Relaxed structures: amorphous Si64N36 at 2.577 g/cm³

A learned potential made each cell by melting and quenching, and DFT then relaxed it at 0 K.

A cell of the glass, at a fixed density (36 N and 64 Si atoms), relaxed in r2SCAN+rVV10:
100
Lattice="11.4041 0 0 0 11.4041 0 0 0 11.4041" pbc="T T T"
Si 9.66 1.568 0.296
Si 10.073 6.977 0.31
Si 1.473 5.786 0.447
Si 5.619 0.985 0.522
Si 7.814 7.435 0.645
Si 3.599 10.93 0.618
Si 5.183 3.847 0.705
Si 7.843 0.097 0.938
N 11.221 5.915 0.943
Si 2.07 1.373 1.268
Si 4.136 6.426 1.482
N 5.566 2.387 1.556
N 2.522 5.887 1.789
N 5.221 5.168 1.877
Si 11.152 10.475 1.963
Si 9.94 3.044 2.217
Si 3.123 9.171 2.236
N 4.363 7.871 2.401
Si 11.041 5.158 2.581
Si 8.892 10.284 2.645
Si 5.279 10.685 2.835
Si 8.053 8.104 2.866
Si 0.793 8.602 2.884
Si 0.574 0.933 3.187
Si 5.992 2.27 3.257
Si 7.943 3.56 3.358
Si 6.002 4.92 3.375
Si 1.998 5.486 3.449
N 3.569 10.455 3.409
N 10.651 2.032 3.514
Si 10.13 7.094 3.583
Si 5.732 8 3.561
N 5.818 0.643 3.752
N 5.114 3.559 4.074
N 5.821 6.351 4.292
N 1.277 0.536 4.745
Si 1.69 7.54 4.788
N 8.809 3.621 4.912
Si 3.642 4.078 4.888
Si 8.672 10.598 4.905
Si 2.823 11.09 4.87
Si 9.778 2.164 5.01
N 8.63 0.92 5.286
Si 5.56 0.154 5.45
Si 5.215 9.085 5.567
N 3.946 0.794 5.679
Si 11.005 7.367 5.733
Si 5.745 6.154 6
Si 2.932 9.117 6.013
N 4.321 5.115 6.211
Si 10.337 9.584 6.226
Si 0.608 0.816 6.346
N 10.861 2.129 6.369
Si 3.212 2.214 6.415
Si 8.16 4.073 6.426
Si 7.409 1.056 6.52
N 7.175 5.441 6.723
N 5.79 7.783 6.677
N 7.149 2.733 6.949
N 11.372 10.774 7.094
N 1.944 1.369 7.288
N 9.676 4.44 7.379
Si 10.362 6.052 7.6
Si 4.038 4.204 7.685
Si 10.532 2.991 7.873
Si 9.118 8.783 8.034
N 8.974 7.004 8.147
Si 5.996 3.071 8.292
Si 2.888 9.172 8.339
Si 7.657 5.884 8.371
Si 5.578 7.974 8.38
Si 8.032 11.329 8.44
N 0.653 3.258 8.681
N 3.033 5.134 8.819
N 0.258 6.047 8.816
N 3.899 7.838 8.817
Si 0.213 10.438 8.792
Si 1.648 1.812 8.924
N 1.24 8.995 8.894
N 6.323 6.628 9.174
Si 1.361 4.707 9.264
Si 6.309 10.002 9.323
Si 8.981 2.024 9.504
N 0.805 0.449 9.639
Si 4.675 1.534 9.626
Si 7.511 3.903 9.748
Si 0.693 7.557 9.675
Si 4.105 10.719 9.69
N 3.066 2.311 9.802
Si 3.425 6.554 9.828
Si 9.884 9.479 10.03
N 1.949 6.958 10.66
N 10.776 8.062 10.654
Si 6.189 6.16 10.852
N 1.64 4.336 10.984
Si 7.81 9.572 11.049
N 6.468 4.454 11.062
N 4.511 6.474 11.178
Si 2.906 3.184 11.326
Si 0.322 0.452 11.389

A cell of the glass, at a fixed density (36 N and 64 Si atoms), relaxed in r2SCAN+rVV10:
100
Lattice="11.4041 0 0 0 11.4041 0 0 0 11.4041" pbc="T T T"
Si 3.166 1.979 0.208
Si 1.55 3.675 0.179
Si 5.637 6.775 0.216
N 10.673 1.138 0.362
N 8.363 8.821 0.437
N 9.593 3.825 0.465
N 11.129 9.645 0.528
Si 6.54 3.452 0.597
Si 7.833 7.132 0.825
N 8.017 0.252 0.9
Si 10.888 2.776 0.968
Si 9.633 5.507 1.034
Si 2.507 11.257 1.095
Si 0.098 11.218 1.173
Si 0.28 8.208 1.43
Si 7.589 10.02 1.403
Si 2.763 5.261 1.476
N 5.87 9.868 1.452
Si 2.53 7.63 1.731
Si 7.168 1.528 1.84
Si 5.089 4.789 1.942
Si 4.351 2.37 2.316
N 5.603 1.043 2.45
N 10.78 2.772 2.736
N 10.125 5.544 2.745
Si 5.037 10.809 2.686
N 3.321 10.898 2.655
N 10.621 8.352 2.834
N 10.699 11.293 2.772
Si 7.614 7.572 3.086
N 8.119 9.565 3.108
Si 10.019 9.86 3.41
Si 11.072 4.326 3.517
Si 1.924 4.527 3.509
Si 11.198 1.343 3.627
Si 9.774 7.025 3.585
Si 5.654 6.334 3.694
N 1.464 1.185 3.943
Si 3.535 7.525 3.915
Si 2.763 2.404 3.983
Si 2.068 10.848 3.979
Si 8.114 1.66 4.114
N 5.562 10.106 4.227
Si 7.215 10.038 4.613
N 7.834 0.192 4.982
N 10.029 1.561 4.964
N 10.098 10.07 5.144
N 7.951 2.997 5.209
N 10.589 4.424 5.22
Si 4.321 9.281 5.184
Si 2.622 5.769 5.297
N 10.172 7.203 5.285
Si 9.381 0.12 5.781
Si 4.176 3.066 5.834
Si 9.606 3.15 5.774
N 7.754 8.872 5.807
Si 5.505 5.723 5.945
N 3.969 4.826 5.96
Si 9.503 8.672 5.968
Si 10.964 5.917 6.128
Si 3.034 10.913 6.234
Si 6.627 3.161 6.364
N 1.278 6.037 6.438
N 6.697 4.826 6.886
Si 4.963 7.772 6.852
Si 7.028 8.428 7.403
N 9.259 0.309 7.487
Si 3.698 1.445 7.496
N 9.701 3.079 7.48
N 7.03 2.109 7.71
N 10.239 5.965 7.688
N 9.72 8.877 7.661
Si 1.39 10.244 7.808
Si 1.724 6.227 8.145
Si 8.674 1.84 8.184
N 7.81 7.081 8.212
N 7.243 9.845 8.397
Si 8.925 10.284 8.413
Si 10.033 4.459 8.534
Si 7.162 5.474 8.467
Si 9.502 7.354 8.482
Si 3.842 6.853 8.638
Si 3.665 10.449 8.646
Si 5.715 1.459 8.713
Si 2.21 0.764 9.232
Si 2.18 8.431 9.246
N 8.485 4.645 9.331
Si 5.922 10.504 9.367
Si 0.642 4.865 9.762
Si 5.246 5.369 9.789
N 8.731 1.921 9.93
N 9.432 10.603 10.025
N 10.109 7.708 10.055
Si 4.969 2.961 10.367
Si 8.378 3.525 10.653
Si 9.783 9.174 10.932
Si 9.19 0.631 10.992
Si 11.098 6.632 11.078
Si 5.269 9.154 11.321
Si 2.946 9.239 11.356

A cell of the glass, at a fixed density (36 N and 64 Si atoms), relaxed in r2SCAN+rVV10:
100
Lattice="11.4041 0 0 0 11.4041 0 0 0 11.4041" pbc="T T T"
Si 9.836 11.061 0.091
Si 9.704 7.935 0.374
N 1.841 1.154 0.602
N 10.005 4.257 0.694
Si 9.153 2.748 0.776
Si 8.937 5.657 0.786
N 10.134 1.267 0.858
Si 1.206 7.08 1.015
N 9.866 9.608 1.03
Si 1.725 4.776 1.249
Si 2.069 9.11 1.484
Si 5.371 5.219 1.947
N 8.114 3.151 2.107
Si 6.728 11.37 2.141
Si 2.326 0.738 2.221
Si 7.674 4.843 2.599
Si 10.058 9.878 2.76
Si 4.511 11.062 2.823
Si 7.069 2.064 2.883
Si 3.827 8.869 2.982
Si 0.95 10.422 3.056
Si 5.238 7.082 3.293
Si 0.952 5.276 3.472
Si 9.327 7.86 3.61
Si 8.69 0.172 3.665
Si 2.434 2.454 3.7
Si 4.27 4.067 3.745
Si 0.19 3.167 4.125
Si 11.302 7.053 4.553
Si 6.134 3.074 4.737
Si 2.58 10.188 4.737
Si 7.455 5.021 5.038
Si 2.773 5.237 5.047
Si 9.924 1.777 5.085
Si 6.25 7.009 5.4
Si 2.605 0.986 5.495
Si 8.088 8.502 5.499
Si 8.006 10.842 5.716
N 2.969 6.769 5.858
Si 1.594 7.832 6.096
Si 6.526 1.286 6.19
Si 0.724 3.768 6.311
N 2.424 4.095 6.333
N 2.362 9.409 6.276
Si 10.879 5.662 6.434
Si 0.35 1.023 6.517
Si 4.371 6.87 6.883
Si 4.374 1.087 7.032
Si 8.698 5.249 7.103
Si 8.429 2.306 7.207
N 0.415 2.519 7.464
Si 9.261 8.138 7.51
Si 9.463 11.06 7.639
Si 3.359 4.014 7.744
N 11.243 11.18 7.653
N 4.413 5.397 7.833
Si 0.095 7.389 7.822
Si 3.181 9.647 7.784
N 4.243 8.259 7.927
N 4.336 2.575 7.955
N 4.268 11.014 7.969
N 8.448 3.827 8.11
N 8.464 6.687 8.117
N 8.8 1.076 8.397
N 8.911 9.612 8.428
Si 1.142 2.621 9.004
N 2.255 3.926 9.114
N 2.009 9.759 9.149
Si 0.833 11.055 9.107
N 1.864 1.076 9.303
Si 5.213 5.432 9.374
Si 5.171 8.259 9.402
Si 5.193 2.543 9.475
N 6.117 6.863 9.512
Si 5.197 11.069 9.462
N 6.149 1.102 9.553
N 6.099 3.984 9.617
N 6.182 9.652 9.587
Si 7.823 6.794 9.705
Si 7.825 3.948 9.769
Si 7.914 9.629 9.842
Si 7.882 1.108 9.86
Si 0.542 6.468 9.925
N 0.176 2.816 10.413
N 3.951 5.491 10.535
N 11.241 11.257 10.503
N 8.224 5.405 10.576
N 8.413 8.156 10.578
N 3.889 8.256 10.565
Si 2.964 1.117 10.689
N 3.962 2.534 10.724
N 8.241 2.562 10.693
Si 3.047 4.039 10.733
Si 2.882 6.835 10.733
Si 2.903 9.672 10.714
N 3.947 11.099 10.697
N 8.316 11.075 10.688
Si 0.014 4.392 11.14
N 11.324 7.486 11.249
Si 0.228 1.35 11.335

A cell of the glass, at a fixed density (36 N and 64 Si atoms), relaxed in r2SCAN+rVV10:
100
Lattice="11.4041 0 0 0 11.4041 0 0 0 11.4041" pbc="T T T"
N 4.805 3.33 0.03
N 5.08 0.416 0.059
Si 3.098 3.743 0.135
N 2.576 5.393 0.122
Si 1.752 8.951 0.101
Si 10.455 4.652 0.165
N 10.176 7.897 0.183
Si 8.466 7.572 0.575
Si 6.276 10.696 0.642
N 0.561 10.025 0.745
Si 8.054 1.179 0.846
Si 5.62 1.954 0.764
Si 8.319 5.271 0.962
N 2.56 0.625 1.146
Si 5.246 6.48 1.182
Si 2.945 6.412 1.427
N 2.088 7.879 1.432
Si 10.702 9.023 1.365
N 2.424 3.182 1.632
N 11.213 4.686 1.774
N 9.434 10.055 1.89
Si 1.291 11.124 1.853
Si 3.148 1.78 2.3
N 4.866 1.933 2.367
Si 8.085 8.998 2.386
Si 1.352 4.243 2.471
N 0.113 0.736 2.649
N 8.696 1.041 2.57
Si 5.792 9.48 2.668
Si 9.881 5.06 2.947
N 2.386 5.591 2.875
N 11.232 8.342 2.889
Si 9.985 11.341 2.932
Si 1.539 8.449 3.004
N 2.087 10.084 2.983
Si 5.583 7.175 3.434
N 2.504 1.231 3.824
Si 5.678 1.639 3.874
N 0.845 3.414 3.893
N 8.614 8.296 3.878
Si 0.827 1.709 3.957
Si 7.982 1.731 3.996
Si 10.212 8.748 4.25
Si 2.79 10.948 4.282
Si 2.806 6.166 4.429
N 10.35 10.475 4.448
N 2.044 7.74 4.505
Si 5.159 10.856 4.49
N 4.47 6.616 4.716
Si 7.506 7.282 4.738
Si 9.141 3.543 4.775
Si 10.433 6.12 5.14
Si 0.667 4.374 5.378
N 0.185 1.265 5.51
N 2.302 4.965 5.605
N 1.788 10.362 5.605
N 10.62 7.84 5.659
Si 0.093 10.946 5.698
Si 5.249 2.85 5.84
Si 8.299 5.379 5.878
Si 2.303 8.687 5.968
Si 8.187 0.698 6.15
Si 4.494 7.46 6.336
Si 10.857 2.654 6.39
Si 6.48 10.513 6.4
Si 3.363 4.034 6.651
Si 6.778 8.264 6.715
Si 3.72 1.384 6.79
N 10.817 10.228 7.135
Si 11.029 8.498 7.228
N 1.325 8.224 7.319
Si 6.931 2.277 7.489
N 2.665 2.586 7.455
Si 9.698 11.346 7.889
Si 3.877 5.773 8.012
Si 7.832 5.443 8.238
Si 6.229 0.271 8.44
Si 8.395 7.674 8.528
Si 3.978 11.315 8.536
N 10.185 7.824 8.604
Si 10.926 1.838 8.704
N 2.345 6.096 8.808
Si 2.085 7.807 8.786
Si 1.946 2.157 9.041
Si 5.773 5.906 9.279
Si 7.673 3.459 9.518
Si 3.826 9.155 9.494
N 2.96 0.862 9.655
Si 8.127 11.095 9.755
N 2.105 3.502 10.095
Si 1.63 5.2 10.095
N 1.082 8.131 10.148
Si 10.964 7.344 10.16
N 11.347 5.615 10.348
Si 7.491 8.891 10.358
Si 5.46 7.864 10.52
Si 9.616 2.589 10.65
N 3.075 9.848 10.935
Si 3.378 0.11 11.176
Si 6.073 4.585 11.192

A cell of the glass, at a fixed density (36 N and 64 Si atoms), relaxed in r2SCAN+rVV10:
100
Lattice="11.4041 0 0 0 11.4041 0 0 0 11.4041" pbc="T T T"
N 11.379 2.457 0.019
Si 2.844 4.389 0.008
Si 5.518 0.601 0.137
Si 7.398 2.1 0.098
Si 10.11 6.115 0.061
Si 4.722 7.782 0.204
N 2.465 0.475 0.364
Si 7.925 5.175 0.525
N 1.802 9.255 0.517
N 8.934 1.417 0.709
Si 6.001 9.782 0.654
Si 9.013 8.114 0.757
Si 1.084 10.866 0.774
N 7.117 3.622 0.97
Si 0.924 5.559 0.954
Si 6.743 7.096 1.348
Si 11.388 3.46 1.445
Si 3.693 0.957 1.552
Si 3.121 8.765 1.614
N 9.824 3.552 2.225
Si 3.84 3.232 2.271
Si 9.159 1.954 2.382
N 0.696 11.108 2.457
N 0.975 2.648 2.607
Si 6.831 3.406 2.721
Si 9.156 5.035 2.786
Si 6.474 9.851 2.892
Si 4.184 10.457 2.948
Si 9.732 8.591 2.958
N 7.576 1.879 3.079
Si 1.284 5.979 3.241
N 5.258 3.393 3.349
Si 0.501 1.196 3.351
Si 2.009 3.751 3.521
N 7.605 4.773 3.513
N 10.181 1.24 3.564
Si 6.66 6.291 3.608
Si 0.183 9.91 3.726
Si 10.526 6.591 3.844
Si 7.309 0.313 3.936
Si 7.717 8.34 4.305
Si 2.683 7.218 4.617
N 3.758 10.489 4.639
Si 9.457 0.351 4.881
N 1.355 1.041 4.867
Si 2.334 9.491 4.925
Si 4.749 6.223 5.141
Si 2.467 2.3 5.248
Si 5.179 3.18 5.16
N 10.805 10.665 5.217
N 4.126 1.806 5.336
N 6.365 0.358 5.423
Si 4.639 0.19 5.676
N 4.317 4.577 5.742
N 6.666 2.993 6.129
Si 0.742 11.378 6.112
Si 10.535 7.077 6.177
N 8.956 0.987 6.481
Si 7.227 1.365 6.548
N 1.888 10.127 6.529
N 2.183 2.966 6.797
Si 1.505 6.363 6.836
Si 3.01 4.505 6.981
Si 5.26 7.516 7.109
Si 9.335 5.296 7.194
Si 9.451 9.085 7.186
N 4.46 11.053 7.336
N 0.196 1.009 7.386
Si 7.321 4.026 7.446
Si 7.168 8.934 7.41
Si 3.16 9.941 7.737
N 3.852 8.333 7.789
Si 9.977 0.625 7.899
Si 1.229 2.256 8.018
N 6.784 1.146 8.204
Si 0.048 5.052 8.216
N 9.991 10.322 8.329
Si 5.812 5.627 8.527
Si 8.646 7.084 8.508
Si 5.634 11.332 8.621
Si 2.752 7.23 8.669
N 6.634 9.876 8.833
N 0.546 3.566 8.938
Si 7.833 2.218 9.156
Si 3.64 5.129 9.215
N 9.46 1.451 9.341
N 2.507 10.246 9.334
N 2.061 1.673 9.411
Si 10.789 6.993 9.428
N 0.118 8.543 9.842
N 4.699 0.466 9.974
Si 10.393 9.843 9.994
Si 2.942 0.368 10.079
Si 7.025 6.726 10.174
Si 1.808 8.837 10.165
Si 7.257 9.137 10.282
Si 1.315 2.921 10.393
N 8.947 9.249 10.77
Si 10.224 1.252 10.949
N 11.121 11.114 10.991

A cell of the glass, at a fixed density (36 N and 64 Si atoms), relaxed in r2SCAN+rVV10:
100
Lattice="11.4041 0 0 0 11.4041 0 0 0 11.4041" pbc="T T T"
Si 2.785 1.438 0.171
Si 7.348 3.823 0.33
Si 5.869 1.162 0.366
Si 0.719 8.799 0.402
N 4.367 2.074 0.548
Si 4.505 3.81 0.77
Si 7.881 8.623 0.811
Si 5.449 8.601 0.979
Si 9.239 1.945 1.194
N 8.878 3.696 1.198
Si 9.704 7.044 1.242
N 6.07 4.122 1.448
N 10.992 8.19 1.6
Si 1.648 3.705 1.749
N 3.281 4.358 1.858
Si 2.147 9.964 2.12
Si 7.286 1.02 2.284
Si 8.429 10.393 2.325
Si 1.839 1.209 2.378
Si 4.474 10.124 2.561
N 10.182 10.63 2.57
Si 9.188 4.381 2.74
N 9.43 6.082 2.675
Si 10.832 0.832 2.764
Si 5.406 6.984 2.82
Si 10.936 9.149 3.042
Si 6.261 4.717 3.058
Si 0.62 4.804 3.525
Si 3.516 4.931 3.472
N 1.194 9.463 3.481
N 10.583 3.755 3.611
N 7.767 4.158 3.716
N 3.834 6.628 3.667
Si 3.966 0.661 3.861
N 4.967 4.206 4.104
Si 5.732 8.862 4.106
Si 9.843 6.625 4.251
N 10.005 8.338 4.272
N 2.131 4.495 4.382
N 10.634 1.14 4.487
N 0.082 6.098 4.508
Si 7.483 10.248 4.457
Si 6.252 0.892 4.636
Si 10.667 2.779 5.031
Si 1.638 9.486 5.19
Si 3.775 7.201 5.33
Si 8.102 4.314 5.404
N 8.809 5.918 5.487
N 4.811 8.537 5.5
N 2.104 7.831 5.663
Si 5.015 4.406 5.821
Si 10.707 0.121 5.934
N 0.114 9.965 5.894
Si 3.164 11.102 5.913
N 9.319 3.194 6.028
Si 2.025 4.084 6.049
Si 0.808 6.698 5.96
Si 10.229 8.825 5.959
N 0.717 2.937 6.053
N 6.648 3.947 6.301
N 4.725 6.042 6.335
N 6.337 1.161 6.457
N 3.619 3.52 6.462
Si 8.646 10.396 6.518
N 10.764 7.355 6.744
Si 4.642 9.575 6.862
N 1.571 5.535 6.993
Si 9.325 6.371 7.089
Si 0.503 1.675 7.272
Si 6.643 2.588 7.41
Si 6.514 11.009 7.358
Si 9.46 3.239 7.773
Si 2.633 0.845 7.934
Si 5.497 6.463 7.926
Si 3.752 2.901 8.087
N 9.323 4.937 8.093
N 8.071 2.437 8.387
Si 7.699 7.439 8.387
N 10.8 2.337 8.456
N 5.419 3.068 8.541
Si 2.124 6.333 8.523
Si 3.932 8.021 8.578
Si 10.505 9.288 9.441
Si 5.687 4.596 9.461
Si 8.61 5.626 9.591
Si 2.851 4.401 9.703
Si 6.605 11.022 9.755
Si 7.959 1.564 9.901
Si 0.372 7.331 9.896
Si 8.146 9.223 9.906
Si 2.813 11.04 10.034
Si 11.008 1.753 10.097
N 7.231 4.815 10.315
Si 4.616 9.429 10.277
Si 0.477 10.898 10.255
N 4.364 4.589 10.63
N 9.464 1.626 10.857
N 6.928 2.334 11.032
Si 1.184 3.296 10.953
Si 10.502 5.666 10.96
